Relaxed point defects in Al2SnTe (I-42d)

Each is one defect in a periodic cell, named by the atoms that it adds and removes. Nearby atoms may have rearranged, and its site needn't be the most stable one. Unless it was free, the lattice is the bulk crystal's, which may come from another functional.

One interstitial Sn atom (Al24Sn13Te12, charge -2), loosely relaxed in r2SCAN+rVV10:
49
Lattice="3.1048 -9.3145 -6.2259 3.1048 9.3145 -6.2259 9.3145 -3.1048 6.2259" pbc="T T T"
Sn 6.031 3.083 -9.48
Sn 6.255 -3.015 -9.315
Al 4.38 1.693 -7.879
Al 4.665 -4.511 -7.849
Al 7.707 -1.348 -7.826
Sn 6.687 0.962 -6.99
Te 6.179 -6.203 -6.315
Sn 9.203 -3.013 -6.346
Sn 15.483 -3.093 -6.221
Sn 3.147 3.258 -6.168
Al 10.686 -1.5 -4.761
Te 6.688 -0.925 -4.77
Al 4.553 -7.752 -4.704
Al 7.789 -4.621 -4.731
Al 14.047 -4.63 -4.635
Al 7.972 1.61 -4.632
Al 4.635 4.752 -4.623
Al 4.336 -1.87 -4.396
Te 6.322 -9.327 -3.343
Sn 9.294 -6.219 -3.245
Te 12.279 -3.109 -3.215
Sn 3.039 0.038 -3.13
Sn 9.556 0.161 -3.065
Te 6.289 3.174 -3.133
Te 6.009 -3.556 -2.901
Al 7.626 -1.369 -2.054
Al 7.764 -7.683 -1.673
Al 4.669 1.493 -1.66
Al 10.895 -10.952 -1.621
Al 10.765 -4.724 -1.629
Al 7.778 4.87 -1.586
Al 1.572 -1.398 -1.505
Al 11.011 1.633 -1.502
Al 4.489 -5.23 -1.361
Te 9.34 -2.926 -0.163
Sn 6.304 0.016 -0.232
Te 9.307 -9.331 -0.101
Sn 12.369 -6.162 -0.132
Te 9.324 3.205 -0.056
Te 3.16 -3.128 -0.043
Sn 6.447 -6.213 0.097
Al 10.926 -7.698 1.396
Al 4.895 -1.52 1.372
Al 7.669 1.561 1.419
Al 7.864 -4.489 1.462
Al 10.988 -1.497 1.478
Sn 6.26 -3.072 3.016
Te 9.319 0.04 3.039
Te 9.415 -6.113 3.071

One interstitial Sn atom (Al24Sn13Te12, charge -4), loosely relaxed in r2SCAN+rVV10:
49
Lattice="3.1048 -9.3145 -6.2259 3.1048 9.3145 -6.2259 9.3145 -3.1048 6.2259" pbc="T T T"
Sn 6.283 -3.115 -9.272
Sn 6.201 3.036 -9.318
Al 7.837 -1.582 -7.792
Al 4.562 1.686 -7.725
Al 4.89 -4.458 -7.457
Sn 9.405 -3.063 -6.269
Te 6.18 0.016 -6.224
Te 6.162 6.077 -6.227
Te 6.362 -6.179 -6.046
Sn 3.327 -3.006 -5.994
Al 7.908 1.518 -4.756
Al 4.415 4.611 -4.764
Al 10.864 -1.507 -4.707
Al 4.612 -7.795 -4.644
Al 8.042 -4.657 -4.588
Al 14.212 -4.606 -4.615
Al 4.439 -1.304 -4.318
Te 6.32 3.244 -3.301
Te 6.36 -9.324 -3.158
Sn 9.52 -6.364 -3.232
Te 6.194 -3.254 -3.208
Sn 9.284 -0.073 -3.199
Te 12.458 -3.126 -3.117
Te 12.406 2.997 -3.05
Sn 3.023 0.483 -2.909
Te 12.577 -8.982 -2.677
Al 7.903 4.985 -1.751
Al 7.839 -1.701 -1.675
Al 1.652 -1.483 -1.696
Al 7.896 -7.658 -1.607
Al 11.111 -5.069 -1.629
Al 11.126 -10.869 -1.527
Al 4.676 -4.845 -1.539
Al 5.269 1.995 -1.167
Sn 5.391 -0.578 -1.082
Al 9.871 0.784 -0.768
Te 9.488 -3.483 -0.292
Te 9.445 3.45 -0.142
Te 9.458 -9.279 0.009
Sn 6.322 -6.242 -0.013
Sn 0.153 -0.06 -0.011
Sn 12.208 -0.113 0.087
Al 7.165 2.077 0.604
Sn 7.954 -0.471 0.801
Al 4.987 -1.504 1.33
Al 7.883 -4.731 1.519
Al 11.041 -7.667 1.638
Al 10.453 -1.515 1.606
Sn 6.492 -2.943 2.961

One interstitial Sn atom (Al24Sn13Te12, charge +1, atomic moments summing to 0.5 μB), relaxed in r2SCAN+rVV10:
49
Lattice="3.1048 -9.3145 -6.2259 3.1048 9.3145 -6.2259 9.3145 -3.1048 6.2259" pbc="T T T"
Sn 6.184 -3.043 -9.296
Te 9.337 -0.021 -9.333
Sn 6.218 3.057 -9.314
Al 4.639 1.646 -7.767
Al 4.721 -4.569 -7.736
Al 7.731 -1.589 -7.749
Sn 3.171 -9.296 -6.191
Te 6.261 -6.228 -6.225
Sn 3.135 -3.162 -6.211
Sn 9.279 -3.01 -6.189
Te 6.182 0.033 -6.186
Te 12.439 -0.028 -6.198
Sn 9.326 3.044 -6.222
Sn 3.158 3.189 -6.211
Al 7.894 -4.673 -4.694
Al 4.564 -1.581 -4.682
Al 4.613 -7.755 -4.644
Al 14.092 -4.547 -4.607
Al 10.791 -1.545 -4.615
Al 7.798 1.612 -4.629
Al 4.557 4.755 -4.608
Te 6.159 -3.21 -3.168
Sn 9.273 -6.243 -3.117
Sn 3.198 -0.02 -3.091
Sn 9.3 0.044 -3.115
Te 6.234 3.22 -3.082
Te 12.385 -3.099 -3.048
Al 10.902 -4.898 -1.578
Al 7.703 -1.635 -1.621
Al 4.707 1.535 -1.613
Al 10.937 1.673 -1.574
Al 7.77 4.974 -1.562
Al 10.907 -10.991 -1.511
Al 7.773 -7.722 -1.538
Al 4.64 -4.812 -1.514
Al 1.622 -1.422 -1.51
Sn 6.161 -0.029 -0.065
Sn 9.305 0.004 -0.064
Te 9.354 -3.323 -0.026
Te 3.14 -3.106 0.027
Te 9.31 3.392 -0.012
Al 7.668 1.619 1.539
Al 11.012 -7.81 1.567
Al 7.666 -4.73 1.558
Al 4.783 -1.554 1.576
Al 11.018 -1.615 1.6
Te 9.421 -6.161 3.081
Sn 6.3 -3.071 3.069
Te 9.357 -0.004 3.23

One interstitial Sn atom (Al24Sn13Te12, charge -1, atomic moments summing to 0.4 μB), loosely relaxed in r2SCAN+rVV10:
49
Lattice="3.1048 -9.3145 -6.2259 3.1048 9.3145 -6.2259 9.3145 -3.1048 6.2259" pbc="T T T"
Sn 6.254 -2.987 -9.315
Al 7.807 -1.359 -7.894
Al 4.423 1.788 -7.879
Al 4.688 -4.501 -7.838
Sn 6.76 0.952 -7.064
Te 6.187 -6.195 -6.295
Sn 9.214 -2.984 -6.301
Sn 9.33 2.952 -6.262
Sn 3.121 3.218 -6.117
Al 4.554 -7.781 -4.746
Al 7.808 -4.622 -4.725
Al 10.729 -1.477 -4.747
Te 6.761 -0.792 -4.748
Al 14.033 -4.61 -4.625
Al 4.604 4.755 -4.613
Al 4.372 -1.75 -4.424
Al 7.928 1.602 -4.426
Te 6.359 -9.355 -3.421
Sn 2.941 -6.227 -3.323
Sn 9.307 -6.195 -3.219
Te 12.312 -3.072 -3.177
Sn 3.018 0.059 -3.106
Te 6.235 3.208 -3.068
Sn 9.636 0.153 -2.997
Te 6.065 -3.448 -2.936
Al 7.738 -1.391 -1.926
Al 10.896 -10.978 -1.666
Al 7.761 -7.725 -1.726
Al 10.801 -4.712 -1.622
Al 4.652 1.483 -1.619
Al 4.468 -5.073 -1.503
Al 1.534 -1.419 -1.546
Al 7.767 4.88 -1.536
Al 11.043 1.657 -1.435
Sn 6.311 0.009 -0.216
Te 9.312 -9.337 -0.149
Sn 12.42 -6.125 -0.12
Te 3.114 -3.144 -0.072
Te 9.276 -3.035 -0.109
Te 9.314 3.206 -0.021
Sn 12.36 6.2 -0.023
Al 10.941 -7.702 1.338
Al 4.909 -1.586 1.324
Al 7.655 1.558 1.448
Al 7.702 -4.666 1.451
Al 10.923 -1.535 1.495
Te 9.389 -6.162 3.031
Sn 6.233 -3.124 3.007
Te 9.316 0.052 3.051

One interstitial Sn atom (Al24Sn13Te12, charge -3, atomic moments summing to 0.4 μB), loosely relaxed in r2SCAN+rVV10:
49
Lattice="3.1048 -9.3145 -6.2259 3.1048 9.3145 -6.2259 9.3145 -3.1048 6.2259" pbc="T T T"
Sn 6.258 -3.061 -9.291
Sn 6.184 3.042 -9.307
Al 7.814 -1.564 -7.795
Al 4.531 1.704 -7.727
Al 4.905 -4.399 -7.452
Sn 9.402 -3.02 -6.281
Te 6.195 0.072 -6.234
Te 6.16 6.053 -6.221
Te 6.327 -6.136 -6.031
Sn 3.298 -2.993 -5.998
Al 14.149 -4.606 -4.653
Al 10.868 -1.492 -4.702
Al 7.902 1.552 -4.72
Al 4.417 4.627 -4.718
Al 4.581 -7.781 -4.644
Al 8.068 -4.631 -4.604
Al 4.559 -1.313 -4.411
Sn 9.487 -6.43 -3.307
Te 6.317 3.275 -3.256
Te 6.326 -9.315 -3.158
Te 6.225 -3.227 -3.172
Sn 9.314 -0.034 -3.182
Te 12.455 -3.119 -3.128
Te 12.449 3.055 -3.046
Sn 3.106 0.367 -2.927
Al 11.125 -5.128 -1.717
Al 7.991 -1.767 -1.666
Al 7.926 5.034 -1.746
Al 7.883 -7.66 -1.606
Al 1.653 -1.479 -1.621
Al 11.126 -10.832 -1.526
Al 4.69 -4.859 -1.544
Al 4.953 1.882 -1.386
Sn 5.612 -0.622 -0.927
Al 9.866 0.833 -0.747
Te 9.554 -3.528 -0.278
Te 9.301 3.414 -0.093
Te 9.457 -9.263 0.011
Sn 6.329 -6.238 -0.001
Sn 0.12 -0.042 -0.01
Sn 12.218 -0.051 0.078
Al 6.95 1.913 0.47
Sn 8.029 -0.521 0.879
Al 4.859 -1.578 1.394
Al 7.889 -4.712 1.513
Al 11.035 -7.666 1.644
Al 10.6 -1.505 1.661
Sn 6.52 -2.909 2.953
Te 9.533 0.324 3.546

One interstitial Al atom (Al25Sn12Te12, charge +3), relaxed in r2SCAN+rVV10:
49
Lattice="3.1048 -9.3145 -6.2259 3.1048 9.3145 -6.2259 9.3145 -3.1048 6.2259" pbc="T T T"
Sn 6.215 -3.053 -9.288
Te 9.326 -0.013 -9.337
Sn 6.157 3.08 -9.255
Al 4.739 -4.587 -7.762
Al 4.596 1.581 -7.758
Al 7.775 -1.607 -7.75
Sn 3.13 -9.279 -6.22
Te 6.219 -6.276 -6.22
Sn 9.287 -3.04 -6.153
Te 6.223 0.032 -6.185
Te 12.411 -0.011 -6.174
Sn 9.336 3.074 -6.198
Al 4.564 -1.582 -4.761
Al 7.856 -4.702 -4.715
Al 4.524 4.765 -4.658
Al 4.542 -7.764 -4.601
Al 14.124 -4.619 -4.647
Al 10.813 -1.569 -4.595
Al 7.812 1.631 -4.596
Te 6.101 -3.239 -3.2
Sn 9.243 -6.275 -3.127
Te 12.405 -3.151 -3.092
Sn 3.196 -0.018 -3.138
Sn 9.283 0 -3.065
Te 6.189 3.217 -3.107
Al 7.631 -1.672 -1.7
Al 10.97 1.649 -1.683
Al 10.895 -4.869 -1.617
Al 4.731 1.51 -1.597
Al 10.847 -10.955 -1.5
Al 7.748 -7.735 -1.523
Al 4.609 -4.812 -1.476
Al 1.594 -1.391 -1.532
Al 7.731 4.867 -1.523
Al 9.31 -0.025 -0.209
Te 9.289 -3.182 -0.065
Sn 6.265 -0.072 -0.063
Sn 12.427 -6.283 -0.026
Te 3.131 -3.058 0.008
Sn 12.365 0.083 -0.042
Te 9.354 3.174 -0.033
Al 11.003 -7.806 1.564
Al 7.63 -4.657 1.572
Al 4.79 -1.561 1.62
Al 10.921 -1.59 1.585
Al 7.746 1.575 1.579
Te 9.413 -6.123 3.035
Sn 6.248 -3.097 3.147
Te 9.328 -0.006 3.173

Te in place of one Al atom (Al23Sn12Te13, charge +3), relaxed in r2SCAN+rVV10:
48
Lattice="3.1048 -9.3145 -6.2259 3.1048 9.3145 -6.2259 9.3145 -3.1048 6.2259" pbc="T T T"
Sn 6.335 -3.192 -9.321
Sn 6.152 3.044 -9.297
Te 9.394 -0.467 -8.984
Al 4.298 -4.338 -8.015
Al 4.678 1.489 -7.733
Al 7.643 -1.858 -7.492
Te 6.177 -5.741 -6.696
Sn 15.506 -3.144 -6.197
Sn 3.185 3.077 -6.247
Sn 9.536 -3.196 -6.126
Te 6.225 -0.044 -6.108
Al 7.658 -4.551 -4.763
Te 4.962 -7.776 -4.667
Al 4.436 -1.492 -4.651
Al 7.966 1.547 -4.671
Al 4.672 4.579 -4.698
Al 10.831 -1.511 -4.573
Al 14.034 -4.668 -4.508
Sn 9.196 -6.181 -3.284
Te 6.09 -3.069 -3.141
Sn 3.013 0.075 -3.098
Te 6.313 3.095 -3.137
Te 12.368 -3.176 -3.02
Sn 9.311 0.002 -3.04
Al 7.705 -7.723 -1.618
Al 10.594 -4.718 -1.565
Al 7.62 -1.39 -1.568
Al 10.963 1.433 -1.568
Al 4.588 1.587 -1.638
Al 7.871 4.715 -1.6
Al 10.861 -10.884 -1.52
Al 4.689 -4.802 -1.543
Al 1.626 -1.487 -1.508
Te 9.322 -9.272 0.004
Sn 6.28 -6.213 -0.015
Sn 12.261 -6.064 -0.041
Te 3.172 -3.139 0.021
Te 9.202 -3.008 -0.029
Sn 6.05 0.098 -0.025
Te 9.444 3.123 0.001
Al 7.627 1.62 1.42
Al 11.014 -7.783 1.493
Al 10.938 -1.528 1.492
Al 7.769 -4.705 1.551
Al 4.853 -1.619 1.603
Te 9.204 0.033 2.986
Te 9.415 -6.235 3.135
Sn 6.363 -3.157 3.131

Te in place of one Al atom (Al23Sn12Te13, charge +1), relaxed in r2SCAN+rVV10:
48
Lattice="3.1048 -9.3145 -6.2259 3.1048 9.3145 -6.2259 9.3145 -3.1048 6.2259" pbc="T T T"
Sn 6.237 -3.018 -9.458
Sn 6.147 3.057 -9.296
Te 9.397 -0.436 -8.987
Al 4.488 -4.324 -8.033
Al 4.662 1.476 -7.765
Al 7.698 -1.916 -7.572
Te 6.226 -5.768 -6.598
Sn 3.186 3.086 -6.273
Te 6.243 -0.063 -6.175
Te 12.422 -0.035 -6.158
Sn 9.387 -3.236 -6.077
Te 4.971 -7.747 -4.697
Al 14.058 -4.535 -4.66
Al 4.509 -1.538 -4.667
Al 4.582 4.66 -4.695
Al 7.814 -4.713 -4.609
Al 10.727 -1.538 -4.603
Al 7.867 1.58 -4.644
Sn 9.195 -6.351 -3.099
Te 12.334 -3.154 -3.083
Te 6.165 -3.101 -3.131
Sn 9.275 0.025 -3.064
Sn 3.09 0.051 -3.129
Te 6.236 3.156 -3.115
Al 10.864 -10.815 -1.625
Al 4.702 -4.784 -1.55
Al 10.665 -4.773 -1.556
Al 10.92 1.437 -1.567
Al 4.577 1.592 -1.596
Al 7.707 -7.817 -1.499
Al 1.622 -1.44 -1.54
Al 7.631 -1.377 -1.54
Al 7.816 4.758 -1.522
Sn 12.345 -6.125 -0.053
Sn 6.24 -6.234 0.007
Te 3.153 -3.118 0.001
Te 9.228 -3.041 -0.028
Sn 6.061 0.098 0.004
Te 9.401 3.122 -0.003
Al 11.018 -7.779 1.493
Al 10.973 -1.551 1.485
Al 7.637 1.606 1.482
Al 7.733 -4.705 1.56
Al 4.825 -1.596 1.621
Te 9.291 0.056 2.983
Te 9.406 -6.232 3.126
Sn 6.313 -3.164 3.139
Sn 9.261 -3.032 6.126

Te in place of one Al atom (Al23Sn12Te13, charge +2, atomic moments summing to 0.5 μB), relaxed in r2SCAN+rVV10:
48
Lattice="3.1048 -9.3145 -6.2259 3.1048 9.3145 -6.2259 9.3145 -3.1048 6.2259" pbc="T T T"
Sn 6.276 -3.1 -9.402
Sn 6.15 3.055 -9.292
Te 9.407 -0.451 -8.983
Al 4.406 -4.337 -8.021
Al 4.67 1.485 -7.748
Al 7.668 -1.885 -7.545
Te 6.191 -5.776 -6.623
Sn 3.184 3.081 -6.257
Te 12.426 -0.003 -6.188
Sn 9.455 -3.216 -6.103
Te 6.237 -0.054 -6.146
Te 4.963 -7.768 -4.673
Al 7.728 -4.634 -4.678
Al 4.468 -1.513 -4.669
Al 7.914 1.564 -4.654
Al 4.625 4.62 -4.693
Al 14.055 -4.592 -4.594
Al 10.779 -1.531 -4.584
Sn 9.195 -6.264 -3.184
Te 12.357 -3.165 -3.054
Te 6.122 -3.079 -3.137
Sn 9.297 0.015 -3.053
Sn 3.052 0.065 -3.121
Te 6.271 3.125 -3.122
Al 10.869 -10.846 -1.579
Al 10.634 -4.74 -1.56
Al 7.627 -1.379 -1.557
Al 10.943 1.436 -1.566
Al 4.578 1.585 -1.615
Al 7.842 4.736 -1.559
Al 7.714 -7.769 -1.549
Al 4.702 -4.792 -1.546
Al 1.63 -1.465 -1.528
Sn 12.303 -6.099 -0.053
Sn 6.26 -6.225 0.001
Te 3.164 -3.132 0.013
Te 9.212 -3.023 -0.029
Sn 6.055 0.096 -0.012
Te 9.42 3.124 0
Al 7.626 1.616 1.448
Al 11.017 -7.781 1.492
Al 10.948 -1.537 1.489
Al 7.751 -4.705 1.558
Al 4.844 -1.612 1.609
Te 9.244 0.05 2.981
Te 9.412 -6.234 3.131
Sn 6.337 -3.162 3.138
Sn 9.282 -3.084 6.179

Al in place of one Te atom (Al25Sn12Te11, charge +1), relaxed in r2SCAN+rVV10:
48
Lattice="3.1048 -9.3145 -6.2259 3.1048 9.3145 -6.2259 9.3145 -3.1048 6.2259" pbc="T T T"
Sn 6.171 -3.167 -9.482
Al 7.663 -1.549 -8.038
Al 4.751 1.52 -7.998
Al 4.713 -4.521 -7.769
Al 6.141 -0.095 -6.361
Sn 9.176 -2.944 -6.295
Sn 3.173 2.901 -6.252
Te 6.25 -6.147 -6.195
Sn 15.5 -3.096 -6.236
Sn 3.319 -2.859 -6.228
Sn 9.107 2.879 -6.16
Te 6.184 6.161 -6.222
Al 14.01 -4.678 -4.752
Al 10.793 -1.464 -4.79
Al 4.558 -7.72 -4.739
Al 4.573 4.537 -4.725
Al 7.907 -4.578 -4.631
Al 4.807 -1.36 -4.463
Al 7.63 1.304 -4.522
Te 12.349 -3.095 -3.251
Te 6.227 -9.274 -3.219
Sn 3.103 -6.151 -3.21
Sn 9.336 -6.17 -3.066
Sn 9.33 -0.105 -3.085
Te 6.138 3.064 -3.051
Te 12.389 3.053 -3.119
Sn 9.252 6.215 -3.108
Te 6.231 -3.159 -2.994
Sn 3.065 -0.042 -3.013
Al 10.88 -10.969 -1.602
Al 7.716 -7.641 -1.559
Al 10.877 1.38 -1.562
Al 7.681 4.778 -1.567
Al 4.61 -4.831 -1.518
Al 10.9 -4.683 -1.534
Al 1.494 -1.516 -1.509
Al 7.811 -1.531 -1.471
Al 4.608 1.437 -1.47
Te 9.389 -9.233 -0.066
Sn 6.243 -0.01 -0.003
Te 9.259 3.073 -0.046
Te 9.251 -3.216 0.105
Al 11.059 -7.605 1.484
Al 4.751 -1.564 1.504
Al 7.501 -4.8 1.615
Al 10.952 -1.635 1.604
Al 7.642 1.546 1.596
Te 9.351 0.023 3.13

Al in place of one Te atom (Al25Sn12Te11, charge +3), relaxed in r2SCAN+rVV10:
48
Lattice="3.1048 -9.3145 -6.2259 3.1048 9.3145 -6.2259 9.3145 -3.1048 6.2259" pbc="T T T"
Sn 6.046 -3.111 -9.444
Al 7.791 -1.73 -8.005
Al 4.633 1.599 -7.903
Al 4.669 -4.591 -7.766
Al 5.581 -0.571 -6.562
Sn 3.253 -2.924 -6.262
Te 6.264 -6.135 -6.183
Sn 9.247 -3.003 -6.225
Sn 3.102 3.037 -6.217
Sn 9.253 2.95 -6.189
Te 6.231 6.178 -6.214
Al 14.048 -4.606 -4.823
Al 10.814 -1.438 -4.8
Al 4.616 -7.729 -4.707
Al 4.568 4.655 -4.695
Al 7.913 -4.613 -4.605
Al 7.874 1.554 -4.472
Al 4.572 -1.627 -4.308
Te 12.362 -3.052 -3.277
Te 6.224 -9.296 -3.146
Sn 3.115 -6.217 -3.146
Sn 9.359 -6.19 -3.07
Sn 9.277 -0.166 -3.082
Te 6.146 3.134 -3.072
Te 12.412 3.058 -3.132
Sn 9.281 6.219 -3.126
Te 6.208 -3.237 -2.954
Sn 3.068 0.126 -3.03
Al 10.899 -10.973 -1.633
Al 7.79 -7.669 -1.555
Al 10.896 -4.653 -1.595
Al 1.571 -1.578 -1.574
Al 10.812 1.411 -1.609
Al 7.728 4.789 -1.585
Al 4.615 -4.875 -1.468
Al 7.749 -1.549 -1.461
Al 4.672 1.498 -1.459
Te 9.427 -9.272 -0.053
Sn 0.088 0.063 -0.072
Te 9.291 3.119 -0.069
Sn 6.252 0.025 0.013
Te 9.286 -3.175 0.062
Al 11.062 -7.678 1.521
Al 4.775 -1.525 1.527
Al 7.576 -4.739 1.583
Al 10.887 -1.558 1.563
Al 7.678 1.598 1.56
Te 9.318 0.036 3.104

Al in place of one Te atom (Al25Sn12Te11, charge -1), relaxed in r2SCAN+rVV10:
48
Lattice="3.1048 -9.3145 -6.2259 3.1048 9.3145 -6.2259 9.3145 -3.1048 6.2259" pbc="T T T"
Sn 6.194 0.016 -12.417
Sn 6.157 -3.138 -9.416
Al 7.349 -1.327 -7.886
Al 5.052 1.275 -7.885
Al 4.619 -4.552 -7.805
Te 6.227 -6.194 -6.297
Sn 9.051 -2.87 -6.279
Sn 3.388 2.888 -6.259
Sn 9.357 3.104 -6.154
Te 6.232 6.204 -6.195
Al 6.2 0.007 -5.833
Al 4.579 -7.693 -4.714
Al 13.997 -4.681 -4.717
Al 7.836 -4.613 -4.686
Al 4.636 -1.62 -4.713
Al 10.691 -1.507 -4.678
Al 7.816 1.568 -4.67
Al 4.612 4.608 -4.658
Sn 9.323 -6.2 -3.165
Te 12.376 -3.119 -3.174
Te 6.17 -9.268 -3.143
Sn 3.116 -6.183 -3.13
Te 6.18 -3.169 -3.057
Sn 3.122 -0.115 -3.109
Sn 9.326 0.055 -3.07
Te 12.433 3.102 -3.079
Te 6.249 3.158 -3.041
Al 10.893 -10.949 -1.564
Al 7.743 -7.623 -1.577
Al 10.868 -4.77 -1.567
Al 7.766 -1.47 -1.576
Al 4.656 1.432 -1.607
Al 4.679 -4.813 -1.497
Al 1.548 -1.45 -1.493
Al 11.001 1.336 -1.523
Al 7.65 4.915 -1.527
Te 9.295 3.11 -0.074
Te 9.291 -9.316 -0.025
Sn 12.389 -6.234 0.01
Te 9.335 -3.101 0.001
Sn 6.213 0.002 -0.031
Al 10.929 -7.775 1.546
Al 11.066 -1.617 1.546
Al 7.68 1.553 1.515
Al 7.676 -4.632 1.587
Al 4.758 -1.509 1.564
Te 9.356 -0.022 3.042
Sn 6.201 -3.065 3.131

Al in place of one Te atom (Al25Sn12Te11, charge -3), relaxed in r2SCAN+rVV10:
48
Lattice="3.1048 -9.3145 -6.2259 3.1048 9.3145 -6.2259 9.3145 -3.1048 6.2259" pbc="T T T"
Te 9.313 -0.035 -9.361
Sn 6.277 -3.109 -9.3
Sn 6.121 3.087 -9.289
Al 4.638 -4.516 -7.776
Al 7.637 -1.516 -7.639
Al 4.748 1.479 -7.641
Sn 9.275 -3.119 -6.303
Al 6.196 -0.014 -6.259
Te 6.187 -6.231 -6.234
Sn 3.095 -3.079 -6.186
Sn 15.498 -3.118 -6.178
Te 12.39 -0.029 -6.233
Sn 9.297 3.061 -6.159
Te 6.211 6.187 -6.224
Al 4.716 -1.449 -4.821
Al 7.672 1.416 -4.821
Al 7.862 -4.653 -4.683
Al 10.689 -1.602 -4.68
Al 4.513 4.612 -4.669
Al 4.527 -7.75 -4.614
Al 14.062 -4.678 -4.587
Sn 3.107 -0.091 -3.163
Sn 9.293 0.067 -3.186
Sn 9.294 -6.233 -3.118
Te 6.178 -3.142 -3.121
Te 12.38 -3.087 -3.13
Te 6.219 3.102 -3.122
Te 12.407 3.112 -3.111
Al 7.719 -7.671 -1.557
Al 4.68 -4.82 -1.557
Al 10.885 -4.78 -1.583
Al 7.783 -1.46 -1.644
Al 4.624 1.439 -1.617
Al 10.843 1.431 -1.56
Al 7.743 4.735 -1.556
Al 10.855 -10.987 -1.545
Al 1.541 -1.438 -1.529
Sn 6.211 -0.018 -0.074
Sn 12.439 -0.007 -0.082
Te 9.331 -3.092 -0.031
Te 9.314 3.096 0.011
Al 10.972 -7.772 1.537
Al 7.675 -4.65 1.516
Al 4.764 -1.537 1.534
Al 11.024 -1.542 1.543
Al 7.631 1.524 1.536
Sn 6.207 -3.119 3.097
Te 9.303 -0.017 3.105

Te in place of one Sn atom (Al48Sn23Te25, charge +2), relaxed in r2SCAN+rVV10:
96
Lattice="-9.3145 -9.3145 -6.2259 9.3145 -9.3145 -6.2259 6.2097 -6.2097 12.4517" pbc="T T T"
Al 1.527 -16.973 -10.805
Sn -0.06 -15.512 -9.324
Al 1.562 -14.079 -7.785
Al -1.566 -16.985 -7.748
Te 0.006 -18.619 -6.217
Sn 3.115 -15.517 -6.225
Te 0.002 -12.431 -6.24
Te 6.219 -12.406 -6.247
Te -9.312 -9.312 -6.223
Sn -3.076 -9.308 -6.222
Sn 3.079 -9.313 -6.224
Al 4.543 -20.17 -4.663
Al 1.664 -17.062 -4.66
Al -1.643 -13.971 -4.669
Al 4.56 -13.973 -4.65
Al -4.518 -10.862 -4.676
Al 1.647 -10.879 -4.671
Al -1.632 -7.755 -4.663
Al 4.528 -7.762 -4.681
Al 7.795 -10.969 -4.579
Sn 3.112 -18.615 -3.104
Te 0.006 -15.521 -3.111
Te 6.218 -15.524 -3.11
Sn -3.097 -12.423 -3.109
Sn 3.102 -12.42 -3.113
Sn 9.383 -12.43 -3.098
Te -6.214 -9.327 -3.131
Te 0.005 -9.32 -3.115
Te 6.223 -9.299 -3.137
Sn -3.102 -6.217 -3.113
Sn 3.103 -6.21 -3.102
Al 1.555 -20.071 -1.57
Al -4.655 -13.871 -1.563
Al 1.55 -13.87 -1.555
Al 7.76 -13.863 -1.563
Al -1.552 -10.961 -1.559
Al 4.659 -10.989 -1.556
Al 1.558 -7.681 -1.559
Al 4.665 -4.757 -1.572
Al 4.649 -17.157 -1.547
Al 10.878 -10.95 -1.518
Al -4.647 -7.65 -1.545
Al -1.547 -4.789 -1.544
Te 3.118 -21.734 0.021
Sn 0.012 -18.625 0.007
Sn 6.218 -18.594 0.002
Te 3.092 -15.513 0.015
Te 9.333 -15.502 -0.001
Sn -6.192 -12.426 0.01
Sn 0.004 -12.406 -0.005
Sn 6.226 -12.414 0
Te -3.112 -9.324 0.002
Te 3.12 -9.318 -0.008
Sn 0.002 -6.24 0.003
Sn 6.195 -6.199 0.017
Te 3.1 -3.099 0.023
Al -1.466 -13.962 1.521
Al 4.766 -13.966 1.547
Al 4.765 -20.133 1.551
Al 1.45 -17.076 1.567
Al 7.669 -17.045 1.557
Al 10.976 -13.954 1.569
Al 1.462 -10.864 1.551
Al 7.668 -10.867 1.564
Al -1.463 -7.774 1.56
Al 4.76 -7.772 1.56
Al 1.456 -4.702 1.553
Te 3.109 -18.616 3.12
Te 9.305 -18.629 3.106
Sn 12.41 -15.586 3.099
Sn 0.01 -15.457 3.105
Sn 6.212 -15.507 3.112
Te -3.089 -12.427 3.14
Te 3.118 -12.411 3.106
Te 9.322 -12.419 3.122
Sn 0.01 -9.313 3.107
Sn 6.217 -9.314 3.115
Te 3.111 -6.219 3.12
Al -1.448 -17.047 4.586
Al 13.871 -13.999 4.581
Al 4.676 -16.969 4.666
Al 10.824 -16.974 4.674
Al 1.602 -14.064 4.672
Al 7.753 -14.056 4.672
Al 4.666 -10.765 4.666
Al -1.552 -10.728 4.676
Al 1.549 -7.859 4.674
Al 7.777 -7.868 4.66
Te -0.005 -12.426 6.208
Te 6.213 -12.401 6.237
Sn 3.094 -9.334 6.218
Te 6.21 -6.215 6.217
Al 4.569 -7.778 7.75
Al 1.656 -10.867 7.803
Al 7.885 -10.869 7.78
Te 6.201 -9.306 9.364
